Relaxed point defects in CaTeO4 (Pbcn)

Each is one defect in a periodic cell, named by the atoms that it adds and removes. Nearby atoms may have rearranged, and its site needn't be the most stable one. Unless it was free, the lattice is the bulk crystal's, which may come from another functional.

Ca in place of one O atom (Ca17O63Te16, charge -1, atomic moments summing to 0.9 μB), loosely relaxed in r2SCAN:
96
Lattice="10.4663 0 0 5.2331 0 -10.0089 0 12.6887 0" pbc="T T T"
O 14.504 12.114 -9.831
O 9.36 12.097 -9.715
O 8.826 5.661 -9.627
O 14.125 5.79 -9.621
O 9.427 2.272 -9.549
O 9.06 8.341 -9.48
O 14.475 2.345 -9.443
O 14.233 8.538 -9.439
Ca 8.076 10.289 -9.005
Ca 7.751 0.956 -8.919
Te 7.837 7.16 -8.753
Te 13.079 7.279 -8.75
Te 10.722 1.051 -8.748
Ca 5.22 4.21 -8.749
Ca 10.486 4.261 -8.735
Ca 13.117 10.559 -8.735
Te 4.922 1.019 -8.531
O 6.747 8.503 -8.113
O 11.93 8.547 -8.072
O 11.758 2.43 -8.03
O 6.306 2.369 -7.866
O 6.775 5.764 -7.802
O 12.032 5.819 -7.843
O 11.506 11.986 -7.799
O 8.929 6.85 -7.159
O 9.228 0.525 -7.139
O 3.759 0.716 -7.097
O 14.15 6.905 -7.149
O 9.186 10.444 -6.985
O 8.986 4.121 -6.88
O 3.777 4.166 -6.836
O 3.967 10.295 -6.786
Ca 10.457 8.495 -6.253
Te 5.288 11.542 -6.266
Te 10.324 11.747 -6.308
Te 7.875 5.433 -6.21
Te 13.09 5.468 -6.231
Ca 5.238 8.406 -6.199
Ca 7.763 2.233 -5.961
Ca 12.983 2.214 -5.976
O 11.377 0.549 -5.478
O 6.716 4.223 -5.454
O 11.884 4.261 -5.544
O 11.426 10.475 -5.524
O 12.068 6.971 -5.353
O 6.327 10.269 -5.379
O 6.378 0.599 -5.265
O 6.862 6.924 -5.34
O 4.255 12.083 -4.656
O 9.295 12.139 -4.678
O 3.677 5.803 -4.611
O 8.958 5.796 -4.626
O 9.064 8.522 -4.387
O 9.264 2.221 -4.328
O 3.828 8.511 -4.326
O 4.035 2.15 -4.208
Te 5.302 0.846 -3.754
Te 10.422 0.868 -3.826
Ca 2.623 10.55 -3.848
Ca 5.256 4.181 -3.702
Ca 10.445 4.189 -3.735
Te 2.623 7.265 -3.712
Te 7.909 7.258 -3.717
Ca 7.887 10.522 -3.694
O 11.665 2.192 -3.411
O 6.386 2.187 -3.052
O 6.772 8.523 -3.023
O 11.957 8.555 -3.043
O 11.511 12.129 -2.988
O 1.532 5.792 -2.864
O 6.825 5.801 -2.852
O 6.325 12.066 -2.82
O 4.223 0.475 -2.159
O 9.439 0.607 -2.195
O 3.633 6.88 -2.081
O 8.944 6.897 -2.103
O 3.765 4.193 -1.987
O 9.478 10.524 -2.016
O 9.01 4.172 -1.91
O 4.068 10.442 -1.908
Ca 2.716 2.161 -1.819
Ca 7.895 2.149 -1.321
Te 2.57 5.389 -1.259
Ca 5.247 8.468 -1.325
Te 7.857 5.437 -1.228
Ca 10.477 8.575 -1.238
Te 5.231 11.73 -1.228
Te 10.522 11.865 -1.244
O 1.204 0.608 -0.665
O 1.452 4.043 -0.67
O 6.679 4.164 -0.605
O 6.346 10.431 -0.526
O 1.147 10.562 -0.466
O 6.384 0.518 -0.428
O 1.505 6.823 -0.328
O 6.788 6.902 -0.346

Te in place of one O atom (Ca16O63Te17, charge +2), loosely relaxed in r2SCAN:
96
Lattice="10.4663 0 0 5.2331 0 -10.0089 0 12.6887 0" pbc="T T T"
O 14.085 5.871 -9.706
O 14.637 12.194 -9.673
O 8.889 5.779 -9.643
O 9.34 12.207 -9.604
O 14.154 8.58 -9.515
O 14.551 2.24 -9.386
O 8.983 8.534 -9.433
O 9.041 2.21 -9.221
Ca 5.085 4.346 -9.023
Ca 10.589 4.316 -8.885
Te 7.814 7.267 -8.794
Te 13.021 7.311 -8.81
Ca 13.084 10.57 -8.777
Te 5.239 0.903 -8.72
Te 10.429 0.864 -8.66
Ca 7.807 10.518 -8.746
O 11.852 8.573 -8.153
O 11.491 2.257 -8.121
O 6.657 8.518 -8.101
Te 7.595 2.757 -7.891
O 6.757 5.787 -7.892
O 12.008 5.828 -7.901
O 6.176 11.89 -7.824
O 11.487 12.128 -7.831
O 4.058 0.431 -7.151
O 8.874 6.896 -7.162
O 14.108 6.938 -7.218
O 8.984 4.179 -7.137
O 9.404 0.57 -7.046
O 3.782 4.186 -7.021
O 3.91 10.362 -6.868
O 9.25 10.522 -6.852
Ca 13.081 2.167 -6.308
Te 7.831 5.469 -6.3
Te 13.1 5.456 -6.308
Ca 5.194 8.439 -6.26
Ca 10.461 8.493 -6.272
Te 5.089 11.641 -6.268
Te 10.431 11.769 -6.181
O 6.791 3.99 -5.778
O 11.947 4.176 -5.642
O 6.22 10.404 -5.486
O 11.539 10.476 -5.499
O 6.132 0.42 -5.409
O 11.564 0.535 -5.365
O 6.727 6.801 -5.368
O 12.058 6.911 -5.388
Ca 7.854 1.749 -5.234
O 8.889 5.712 -4.71
O 3.714 5.791 -4.703
O 4.05 12.093 -4.62
O 9.369 12.295 -4.602
O 4.074 2.196 -4.456
O 8.951 8.494 -4.49
O 3.815 8.531 -4.387
O 9.592 2.326 -4.226
Te 5.129 0.838 -3.795
Ca 5.209 4.163 -3.798
Te 2.652 7.249 -3.776
Te 7.821 7.231 -3.781
Ca 7.81 10.513 -3.774
Te 10.665 0.922 -3.689
Ca 10.59 4.265 -3.694
Ca 2.603 10.47 -3.727
O 6.464 2.076 -3.292
O 11.884 2.182 -3.154
O 6.682 8.494 -3.084
O 11.931 8.486 -3.098
O 6.81 5.72 -2.928
O 1.646 5.77 -2.898
O 6.219 12.12 -2.852
O 11.586 12.093 -2.862
O 3.715 6.891 -2.153
O 8.897 6.88 -2.203
O 4.154 0.609 -2.129
O 9.542 0.63 -2.126
O 9.312 10.554 -1.955
O 3.859 4.147 -1.882
O 9.068 4.171 -1.853
O 4.01 10.542 -1.843
Ca 2.626 2.159 -1.332
Te 2.672 5.437 -1.28
Te 7.837 5.435 -1.298
Ca 5.215 8.54 -1.251
Ca 10.444 8.504 -1.288
Ca 7.906 2.127 -1.244
Te 5.179 11.818 -1.228
Te 10.5 11.775 -1.236
O 6.718 4.107 -0.663
O 1.477 4.152 -0.694
O 1.127 10.444 -0.579
O 6.351 10.58 -0.548
O 1.117 0.505 -0.384
O 1.553 6.876 -0.394
O 6.724 6.864 -0.408
O 6.158 0.683 -0.336

Te in place of one O atom (Ca16O63Te17, charge +4), loosely relaxed in r2SCAN:
96
Lattice="10.4663 0 0 5.2331 0 -10.0089 0 12.6887 0" pbc="T T T"
O 14.1 6.001 -9.662
O 14.676 12.165 -9.67
O 9.331 12.282 -9.657
O 8.925 5.537 -9.575
O 14.476 2.178 -9.418
O 9.131 2.383 -9.405
O 9.001 8.39 -9.425
O 14.171 8.669 -9.445
Ca 4.751 4.258 -9.013
Ca 10.818 4.3 -8.756
Te 7.837 7.154 -8.762
Te 13.028 7.412 -8.752
Ca 7.81 10.494 -8.781
Te 5.238 0.905 -8.734
Te 10.45 0.878 -8.706
Ca 13.092 10.65 -8.73
Te 7.703 3.34 -8.55
O 11.509 2.24 -8.105
O 6.612 8.34 -8.116
O 11.851 8.66 -8.101
O 6.82 5.48 -7.91
O 11.998 5.944 -7.85
O 6.216 11.921 -7.855
O 11.442 12.157 -7.822
O 4.069 0.419 -7.158
O 9.314 0.672 -7.161
O 8.958 4.032 -7.113
O 8.855 6.756 -7.143
O 14.096 6.974 -7.143
O 3.719 4.201 -6.99
O 3.943 10.357 -6.852
O 9.223 10.56 -6.909
Te 13.065 5.496 -6.267
Ca 10.452 8.531 -6.269
Te 5.134 11.644 -6.292
Ca 13.076 2.141 -6.244
Te 7.811 5.393 -6.182
Ca 5.191 8.461 -6.185
Te 10.369 11.811 -6.201
O 11.863 4.207 -5.701
Ca 7.849 1.879 -5.579
O 6.781 3.975 -5.628
O 6.186 0.445 -5.454
O 6.295 10.412 -5.546
O 11.475 10.537 -5.475
O 11.432 0.619 -5.394
O 6.723 6.775 -5.374
O 12.017 6.915 -5.296
O 8.912 5.712 -4.672
O 9.273 12.325 -4.659
O 3.666 5.758 -4.642
O 4.128 12.068 -4.628
O 8.931 8.498 -4.532
O 4.057 2.153 -4.4
O 3.807 8.507 -4.308
O 9.362 2.334 -4.162
Te 5.211 0.824 -3.829
Ca 5.238 4.128 -3.799
Te 7.812 7.269 -3.77
Ca 7.835 10.539 -3.787
Te 10.512 0.952 -3.709
Ca 10.527 4.258 -3.735
Te 2.645 7.225 -3.716
Ca 2.587 10.496 -3.711
O 6.493 2.092 -3.333
O 11.713 2.26 -3.207
O 6.643 8.523 -3.131
O 11.958 8.437 -2.968
O 6.836 5.747 -2.903
O 6.291 12.111 -2.859
O 11.565 12.182 -2.895
O 1.631 5.658 -2.787
O 4.233 0.558 -2.171
O 8.89 6.969 -2.187
O 9.471 0.59 -2.124
O 3.768 6.801 -2.104
O 9.363 10.523 -1.981
O 3.785 3.999 -1.936
O 4.033 10.535 -1.828
O 9.174 4.287 -1.705
Ca 2.632 1.937 -1.574
Ca 7.901 2.164 -1.36
Te 2.768 5.365 -1.283
Te 7.861 5.53 -1.26
Ca 5.235 8.561 -1.27
Te 5.229 11.809 -1.251
Te 10.506 11.779 -1.254
Ca 10.455 8.517 -1.191
O 6.765 4.172 -0.638
O 1.18 10.474 -0.615
O 6.367 10.575 -0.517
O 1.104 0.54 -0.419
O 1.598 6.665 -0.352
O 6.736 6.938 -0.368
O 6.205 0.687 -0.348
O 1.702 3.908 -0.302

Te in place of one O atom (Ca16O63Te17, charge +6), loosely relaxed in r2SCAN:
96
Lattice="10.4663 0 0 5.2331 0 -10.0089 0 12.6887 0" pbc="T T T"
O 9.42 12.083 -9.665
O 14.393 12.143 -9.74
O 14.083 5.845 -9.649
O 9.006 6.042 -9.602
O 9.13 2.162 -9.316
O 14.771 2.446 -9.312
O 14.151 8.547 -9.326
O 8.889 8.887 -9.122
Te 4.941 0.806 -8.923
Te 10.382 0.918 -8.776
Ca 10.45 4.201 -8.753
Ca 5.159 4.516 -8.665
Te 12.998 7.233 -8.703
Te 7.934 7.303 -8.595
Ca 12.981 10.477 -8.631
O 11.804 8.502 -8.089
O 11.503 2.177 -8.032
O 6.328 0.016 -7.89
Te 7.788 10.454 -7.934
O 11.471 12.138 -7.875
O 11.994 5.774 -7.783
O 6.775 5.974 -7.825
O 6.908 8.719 -7.681
O 4.048 0.633 -7.213
O 9.33 0.434 -7.132
O 14.083 6.925 -7.095
O 8.945 4.173 -6.983
O 8.954 6.92 -7.049
O 4.316 10.598 -6.963
O 3.777 4.212 -6.805
O 9.317 10.376 -6.82
Te 5.286 12.016 -6.313
Ca 13.007 2.26 -6.204
Te 7.82 5.403 -6.214
Te 13.054 5.469 -6.165
Te 10.528 11.862 -6.234
Ca 8 2.182 -6.133
Ca 5.118 8.427 -6.139
Ca 10.525 8.417 -6.144
O 6.812 10.826 -6.105
O 6.611 4.095 -5.738
O 11.628 10.486 -5.734
O 11.923 4.202 -5.462
O 6.274 0.726 -5.393
O 6.751 6.851 -5.368
O 11.591 0.548 -5.314
O 11.976 6.928 -5.258
O 4.333 12.116 -4.673
O 9.459 12.125 -4.652
O 8.839 5.721 -4.605
O 3.657 5.923 -4.556
O 4.013 2.182 -4.371
O 9.373 2.22 -4.387
O 8.993 8.495 -4.406
O 3.663 8.67 -4.444
Ca 2.647 10.709 -4.028
Ca 5.178 4.25 -3.824
Te 7.802 7.233 -3.773
Ca 7.875 10.55 -3.792
Te 10.501 0.937 -3.718
Te 5.246 0.997 -3.706
Te 2.582 7.362 -3.717
Ca 10.491 4.256 -3.632
O 6.633 8.589 -3.271
O 6.389 2.303 -3.116
O 11.63 2.189 -3.007
O 11.942 8.698 -2.981
O 6.335 12.22 -2.879
O 6.699 5.827 -2.84
O 11.517 12.079 -2.836
O 1.548 5.966 -2.716
O 9.347 0.516 -2.191
O 4.179 0.565 -2.136
O 8.789 6.898 -2.136
O 3.628 7.193 -2.033
O 9.247 10.436 -1.98
O 4.198 10.521 -2.034
O 8.971 4.178 -1.881
O 3.806 4.337 -1.855
Ca 7.801 2.21 -1.335
Ca 2.658 2.262 -1.276
Ca 5.584 8.532 -1.312
Te 10.353 11.736 -1.336
Te 5.29 11.834 -1.255
Te 7.766 5.415 -1.237
Te 2.67 5.601 -1.174
Ca 10.145 8.416 -1.223
Ca 2.604 9.355 -1.121
O 6.458 10.562 -0.609
O 6.665 4.116 -0.546
O 0.869 0.584 -0.414
O 6.25 0.648 -0.356
O 1.529 4.382 -0.399
O 0.902 10.508 -0.389
O 6.723 6.855 -0.307
O 1.643 7.263 -0.202

Te in place of one O atom (Ca16O63Te17, charge -2), loosely relaxed in r2SCAN:
96
Lattice="10.4663 0 0 5.2331 0 -10.0089 0 12.6887 0" pbc="T T T"
O 9.703 2.229 -9.734
O 8.871 5.751 -9.685
O 8.827 8.596 -9.692
O 14.567 12.126 -9.719
O 9.453 12.18 -9.653
O 13.994 5.852 -9.611
O 14.435 2.232 -9.464
O 14.149 8.561 -9.444
Ca 5.1 4.396 -8.953
Te 5.1 0.882 -8.803
Te 10.587 0.927 -8.781
Ca 10.478 4.206 -8.758
Te 7.837 7.316 -8.769
Ca 7.818 10.55 -8.832
Ca 13.073 10.546 -8.754
Te 12.984 7.319 -8.732
O 11.728 2.184 -8.067
Te 7.255 2.46 -8.142
O 6.648 8.6 -8.144
O 11.876 8.611 -8.039
O 6.771 5.858 -7.924
O 6.145 11.826 -7.856
O 11.546 12.107 -7.868
O 11.96 5.824 -7.827
O 9.062 7.183 -7.385
O 9.494 0.633 -7.168
O 8.805 3.574 -7.244
O 14.088 6.928 -7.162
O 4.019 0.394 -7.139
O 3.736 4.185 -6.968
O 9.243 10.569 -6.906
O 3.92 10.343 -6.83
Te 13.058 5.452 -6.255
Ca 5.293 8.383 -6.257
Te 5.12 11.637 -6.287
Te 10.433 11.832 -6.273
Ca 13.118 2.167 -6.233
Te 7.965 5.285 -6.242
Ca 10.413 8.532 -6.21
O 11.908 4.184 -5.549
O 6.232 10.396 -5.48
O 11.531 10.545 -5.542
O 6.201 0.416 -5.401
O 11.556 0.584 -5.37
Ca 7.815 2.018 -5.425
O 6.788 4.1 -5.379
O 12.051 6.95 -5.373
O 6.845 6.914 -5.295
O 3.686 5.796 -4.672
O 9.356 12.314 -4.687
O 4.095 12.102 -4.628
O 4.124 2.185 -4.426
O 3.822 8.539 -4.401
O 9.041 8.583 -4.353
O 9.028 5.836 -4.316
O 9.542 2.339 -4.193
Te 5.199 0.827 -3.791
Te 2.641 7.28 -3.766
Ca 2.619 10.502 -3.791
Ca 7.843 10.518 -3.822
Te 10.605 0.91 -3.71
Ca 5.232 4.207 -3.723
Te 7.891 7.256 -3.738
Ca 10.562 4.257 -3.492
O 6.502 2.067 -3.266
O 11.846 2.102 -3.071
O 6.744 8.554 -3.055
O 11.957 8.559 -3.093
O 1.594 5.86 -2.905
O 11.498 12.02 -2.945
O 6.279 12.072 -2.879
O 6.72 5.818 -2.807
O 9.451 0.567 -2.178
O 3.7 6.887 -2.174
O 4.241 0.585 -2.129
O 8.796 6.979 -1.989
O 9.261 10.495 -1.96
O 3.73 4.149 -1.949
O 4.056 10.547 -1.928
O 8.964 4.208 -1.792
Ca 7.837 2.174 -1.291
Te 2.608 5.457 -1.271
Ca 5.196 8.504 -1.327
Ca 10.44 8.474 -1.258
Te 10.452 11.732 -1.292
Ca 2.662 2.137 -1.201
Te 7.746 5.486 -1.228
Te 5.264 11.759 -1.242
O 1.323 4.201 -0.828
O 6.625 4.155 -0.602
O 1.093 10.417 -0.628
O 6.355 10.438 -0.567
O 1.04 0.433 -0.493
O 6.425 0.454 -0.361
O 1.531 6.888 -0.401
O 6.651 6.916 -0.288

Te in place of one O atom (Ca16O63Te17, charge -4), loosely relaxed in r2SCAN:
96
Lattice="10.4663 0 0 5.2331 0 -10.0089 0 12.6887 0" pbc="T T T"
O 14.15 5.847 -9.804
O 9.309 11.856 -9.823
O 8.894 5.783 -9.657
O 14.072 8.665 -9.688
O 14.558 12.097 -9.672
O 14.492 2.229 -9.584
O 9.174 2.911 -9.554
O 9.006 8.526 -9.435
Ca 5.109 4.323 -8.914
Te 5.117 0.909 -8.788
Te 13.091 7.351 -8.812
Te 10.417 1.023 -8.685
Ca 10.603 4.366 -8.704
Te 7.867 7.248 -8.747
Ca 7.84 10.526 -8.725
Ca 13.008 10.593 -8.729
Te 7.513 2.407 -8.493
O 11.646 2.301 -8.074
O 12.024 5.939 -8.105
O 11.911 8.63 -8.143
O 6.746 8.506 -8.011
O 6.862 5.724 -7.854
O 6.172 11.831 -7.836
O 11.469 12.157 -7.779
O 14.371 7.096 -7.48
O 8.966 6.87 -7.17
O 3.935 0.295 -7.135
O 3.924 3.849 -6.954
O 3.954 10.304 -6.852
O 9.268 10.483 -6.851
O 9.398 0.581 -6.773
O 9.217 4.169 -6.74
Te 13.21 5.22 -6.259
Te 7.937 5.395 -6.252
Ca 10.522 8.485 -6.284
Te 5.108 11.638 -6.3
Ca 13.081 2.011 -6.243
Ca 5.207 8.411 -6.211
Te 10.416 11.778 -6.186
Ca 7.857 2.057 -5.59
O 6.165 0.501 -5.469
O 12.063 3.931 -5.457
O 6.798 4.148 -5.499
O 6.248 10.432 -5.469
O 11.575 10.485 -5.542
O 6.851 6.872 -5.417
O 11.574 0.502 -5.233
O 11.932 7.058 -5.218
O 8.957 5.81 -4.636
O 4.115 12.095 -4.636
O 3.758 5.846 -4.457
O 8.992 8.563 -4.474
O 9.433 12.092 -4.489
O 4.064 2.169 -4.391
O 3.804 8.564 -4.378
O 9.422 2.201 -4.141
Te 5.206 0.84 -3.807
Ca 5.214 4.195 -3.772
Te 2.609 7.289 -3.769
Te 7.871 7.261 -3.804
Ca 2.634 10.5 -3.766
Ca 10.58 4.198 -3.709
Ca 7.809 10.516 -3.749
Te 10.553 0.828 -3.637
O 6.48 2.131 -3.326
O 6.689 8.512 -3.148
O 11.701 2.128 -3.028
O 6.792 5.788 -2.942
O 1.568 8.6 -2.942
O 6.311 12.148 -2.909
O 1.53 5.862 -2.832
O 11.564 12.032 -2.804
O 4.223 0.579 -2.162
O 8.911 6.905 -2.219
O 9.433 0.489 -2.097
O 3.637 6.952 -2.069
O 4.239 10.465 -2.13
O 3.726 4.19 -2.033
O 8.949 4.167 -2.003
O 9.334 10.437 -1.975
Ca 2.673 2.149 -1.371
Ca 7.83 2.124 -1.367
Te 2.621 5.462 -1.282
Te 7.813 5.459 -1.312
Ca 10.459 8.434 -1.28
Ca 5.235 8.512 -1.302
Te 5.257 11.743 -1.243
Te 10.461 11.675 -1.202
O 1.377 4.212 -0.749
O 6.659 4.153 -0.679
O 6.459 10.458 -0.664
O 6.797 6.946 -0.497
O 1.092 10.363 -0.511
O 1.02 0.416 -0.422
O 6.314 0.51 -0.419
O 1.53 6.89 -0.296

Te in place of one O atom (Ca16O63Te17, charge +3, atomic moments summing to 0.8 μB), loosely relaxed in r2SCAN:
96
Lattice="10.4663 0 0 5.2331 0 -10.0089 0 12.6887 0" pbc="T T T"
O 8.985 5.748 -9.662
O 14.099 5.966 -9.663
O 14.693 12.172 -9.66
O 9.391 12.154 -9.643
O 9.201 2.189 -9.454
O 14.461 2.189 -9.43
O 8.992 8.483 -9.394
O 14.189 8.644 -9.438
Ca 4.808 4.249 -9.007
Ca 10.778 4.276 -8.76
Te 7.863 7.19 -8.766
Te 13.037 7.389 -8.754
Ca 7.805 10.507 -8.752
Te 10.463 0.828 -8.715
Te 5.233 0.932 -8.726
Ca 13.107 10.633 -8.747
Te 7.841 3.397 -8.62
O 11.514 2.203 -8.102
O 6.631 8.352 -8.082
O 11.869 8.639 -8.093
O 6.85 5.49 -7.914
O 12.003 5.909 -7.866
O 6.222 11.92 -7.826
O 11.466 12.118 -7.808
O 9.33 0.612 -7.156
O 4.058 0.423 -7.141
O 8.871 6.755 -7.141
O 14.102 6.951 -7.149
O 3.717 4.178 -6.998
O 8.963 3.999 -6.932
O 3.946 10.372 -6.85
O 9.224 10.529 -6.885
Te 13.065 5.472 -6.276
Ca 10.444 8.519 -6.266
Te 5.133 11.662 -6.278
Ca 13.067 2.127 -6.236
Te 7.799 5.398 -6.173
Ca 5.188 8.473 -6.197
Te 10.374 11.79 -6.198
Ca 7.824 1.953 -5.662
O 11.871 4.188 -5.691
O 6.72 4.038 -5.569
O 6.276 10.426 -5.508
O 11.482 10.517 -5.472
O 6.183 0.477 -5.433
O 11.431 0.601 -5.39
O 6.735 6.818 -5.376
O 12.003 6.9 -5.331
O 8.895 5.738 -4.651
O 3.653 5.757 -4.652
O 4.125 12.085 -4.615
O 9.284 12.287 -4.646
O 8.941 8.512 -4.504
O 3.773 8.513 -4.358
O 4.029 2.154 -4.347
O 9.33 2.305 -4.193
Te 5.212 0.832 -3.8
Ca 5.219 4.144 -3.755
Te 7.813 7.275 -3.763
Ca 7.837 10.536 -3.767
Te 10.489 0.94 -3.719
Ca 10.502 4.243 -3.749
Te 2.616 7.234 -3.746
Ca 2.589 10.5 -3.721
O 6.47 2.114 -3.292
O 11.684 2.257 -3.226
O 6.644 8.527 -3.116
O 11.923 8.457 -3.021
O 6.816 5.762 -2.891
O 6.306 12.114 -2.86
O 11.562 12.184 -2.899
O 1.596 5.689 -2.816
O 8.885 6.964 -2.175
O 4.241 0.535 -2.138
O 9.469 0.596 -2.119
O 3.714 6.841 -2.143
O 9.371 10.54 -1.959
O 3.785 4.059 -1.896
O 4.07 10.501 -1.882
O 9.139 4.267 -1.74
Ca 2.643 1.977 -1.615
Ca 7.884 2.153 -1.344
Te 2.707 5.408 -1.282
Te 7.852 5.518 -1.261
Ca 5.217 8.527 -1.262
Te 5.252 11.762 -1.253
Ca 10.46 8.529 -1.208
Te 10.526 11.797 -1.244
O 6.746 4.172 -0.632
O 1.196 10.482 -0.614
O 6.404 10.512 -0.561
O 1.121 0.557 -0.428
O 1.603 3.996 -0.427
O 6.746 6.938 -0.367
O 6.251 0.605 -0.339
O 1.572 6.741 -0.347

Te in place of one O atom (Ca16O63Te17, charge +1, atomic moments summing to 0.9 μB), loosely relaxed in r2SCAN:
96
Lattice="10.4663 0 0 5.2331 0 -10.0089 0 12.6887 0" pbc="T T T"
O 14.055 5.871 -9.693
O 9.361 12.055 -9.71
O 14.664 12.172 -9.674
O 8.869 5.77 -9.635
O 14.147 8.576 -9.501
O 14.577 2.233 -9.425
O 8.98 8.521 -9.436
O 8.865 2.418 -9.228
Ca 5.063 4.35 -9.033
Ca 10.555 4.29 -8.844
Te 7.805 7.267 -8.782
Te 13.004 7.317 -8.796
Ca 7.838 10.528 -8.751
Ca 13.059 10.589 -8.803
Te 5.259 0.899 -8.747
Te 10.478 0.901 -8.695
O 11.584 2.301 -8.113
O 6.652 8.532 -8.109
O 11.848 8.581 -8.127
Te 7.492 2.792 -7.901
O 6.731 5.813 -7.866
O 11.991 5.828 -7.888
O 6.191 11.896 -7.834
O 11.504 12.128 -7.798
O 4.077 0.451 -7.173
O 14.095 6.937 -7.208
O 8.933 4.193 -7.096
O 8.861 6.909 -7.149
O 9.407 0.576 -6.989
O 3.775 4.187 -7.016
O 3.91 10.379 -6.889
O 9.242 10.519 -6.835
Ca 13.088 2.157 -6.291
Te 7.808 5.485 -6.265
Te 13.088 5.45 -6.301
Ca 5.186 8.455 -6.276
Ca 10.45 8.512 -6.255
Te 5.095 11.654 -6.283
Te 10.422 11.788 -6.185
O 6.769 4.067 -5.647
O 11.94 4.173 -5.623
O 6.22 10.408 -5.502
O 11.521 10.489 -5.484
O 6.137 0.431 -5.432
O 6.736 6.861 -5.355
O 12.044 6.908 -5.385
O 11.569 0.55 -5.336
Ca 7.906 1.704 -5.3
O 3.7 5.783 -4.695
O 8.894 5.754 -4.686
O 4.052 12.106 -4.648
O 9.374 12.292 -4.571
O 8.972 8.512 -4.454
O 4.09 2.192 -4.444
O 3.803 8.517 -4.406
O 9.56 2.324 -4.166
Te 5.155 0.829 -3.796
Ca 5.221 4.154 -3.795
Te 2.64 7.246 -3.775
Te 7.828 7.25 -3.764
Ca 2.617 10.477 -3.751
Ca 7.819 10.52 -3.779
Te 10.661 0.922 -3.673
Ca 10.572 4.262 -3.677
O 6.494 2.065 -3.309
O 11.867 2.195 -3.137
O 6.685 8.513 -3.084
O 11.93 8.493 -3.097
O 6.791 5.747 -2.914
O 1.623 5.779 -2.892
O 6.241 12.091 -2.91
O 11.605 12.095 -2.858
O 3.696 6.887 -2.151
O 8.879 6.892 -2.171
O 4.203 0.597 -2.134
O 9.554 0.61 -2.105
O 4.088 10.496 -1.965
O 9.335 10.537 -1.961
O 3.838 4.154 -1.902
O 9.045 4.186 -1.843
Ca 2.657 2.138 -1.343
Ca 7.898 2.108 -1.269
Te 2.654 5.431 -1.276
Te 7.805 5.439 -1.284
Ca 5.199 8.521 -1.277
Ca 10.443 8.501 -1.279
Te 5.234 11.755 -1.25
Te 10.521 11.757 -1.239
O 1.451 4.148 -0.706
O 6.686 4.107 -0.658
O 1.148 10.425 -0.584
O 6.394 10.468 -0.614
O 1.141 0.484 -0.394
O 6.321 0.516 -0.407
O 1.539 6.872 -0.384
O 6.701 6.87 -0.391

Te in place of one O atom (Ca16O63Te17, charge +5, atomic moments summing to 0.8 μB), loosely relaxed in r2SCAN:
96
Lattice="10.4663 0 0 5.2331 0 -10.0089 0 12.6887 0" pbc="T T T"
O 9.412 12.097 -9.68
O 14.55 12.315 -9.66
O 8.97 5.949 -9.603
O 14.063 5.866 -9.647
O 14.547 2.469 -9.42
O 14.172 8.57 -9.365
O 9.162 2.17 -9.343
O 8.946 8.752 -9.161
Te 5.138 1.05 -8.872
Te 10.385 0.908 -8.778
Ca 10.464 4.193 -8.715
Ca 5.118 4.486 -8.737
Te 13.012 7.285 -8.705
Ca 13.058 10.563 -8.718
Te 7.929 7.264 -8.615
O 11.859 8.578 -8.076
O 11.507 2.161 -8.023
Te 7.674 10.468 -7.874
O 11.445 12.104 -7.87
O 6.301 12.338 -7.894
O 11.989 5.829 -7.785
O 6.778 5.912 -7.834
O 6.868 8.658 -7.724
O 4.119 0.657 -7.172
O 9.322 0.454 -7.137
O 8.942 6.882 -7.053
O 14.096 6.955 -7.099
O 8.945 4.14 -6.951
O 4.157 10.552 -6.868
O 3.775 4.234 -6.834
O 9.237 10.408 -6.762
Te 5.21 11.961 -6.333
Ca 13.027 2.252 -6.212
Te 7.817 5.388 -6.212
Te 13.061 5.495 -6.181
Ca 10.505 8.426 -6.2
Te 10.494 11.857 -6.225
Ca 7.985 2.164 -6.075
Ca 5.13 8.449 -6.093
O 6.692 10.651 -6.072
O 6.619 4.089 -5.691
O 11.552 10.472 -5.671
O 11.924 4.225 -5.492
O 6.31 0.619 -5.414
O 6.761 6.853 -5.376
O 11.587 0.534 -5.326
O 11.984 6.962 -5.265
O 4.322 12.107 -4.65
O 8.838 5.721 -4.598
O 3.658 5.924 -4.564
O 9.427 12.17 -4.647
O 4.066 2.177 -4.401
O 9.411 2.242 -4.392
O 9.027 8.493 -4.384
O 3.679 8.667 -4.393
Ca 2.625 10.706 -4.02
Ca 5.186 4.236 -3.805
Te 7.81 7.238 -3.78
Ca 7.912 10.563 -3.762
Te 10.522 0.942 -3.713
Te 5.285 0.969 -3.741
Te 2.578 7.36 -3.707
Ca 10.496 4.25 -3.641
O 6.643 8.604 -3.296
O 6.44 2.27 -3.157
O 11.687 2.201 -3.065
O 11.951 8.694 -2.951
O 6.348 12.192 -2.88
O 6.683 5.857 -2.836
O 11.505 12.088 -2.834
O 1.537 5.955 -2.738
O 4.214 0.573 -2.157
O 9.391 0.597 -2.169
O 8.773 6.93 -2.126
O 3.622 7.159 -2.029
O 4.18 10.526 -2.031
O 8.949 4.213 -1.895
O 3.778 4.319 -1.895
O 9.228 10.556 -1.887
Ca 2.688 2.237 -1.31
Ca 7.81 2.212 -1.301
Ca 5.559 8.527 -1.345
Ca 10.141 8.493 -1.279
Te 5.286 11.833 -1.261
Te 10.389 11.834 -1.25
Te 7.749 5.442 -1.232
Te 2.645 5.57 -1.185
Ca 2.616 9.35 -1.071
O 6.632 4.147 -0.556
O 6.444 10.546 -0.623
O 1.002 0.63 -0.451
O 1.493 4.333 -0.453
O 0.928 10.526 -0.388
O 6.268 0.624 -0.35
O 6.717 6.893 -0.299
O 1.621 7.2 -0.222
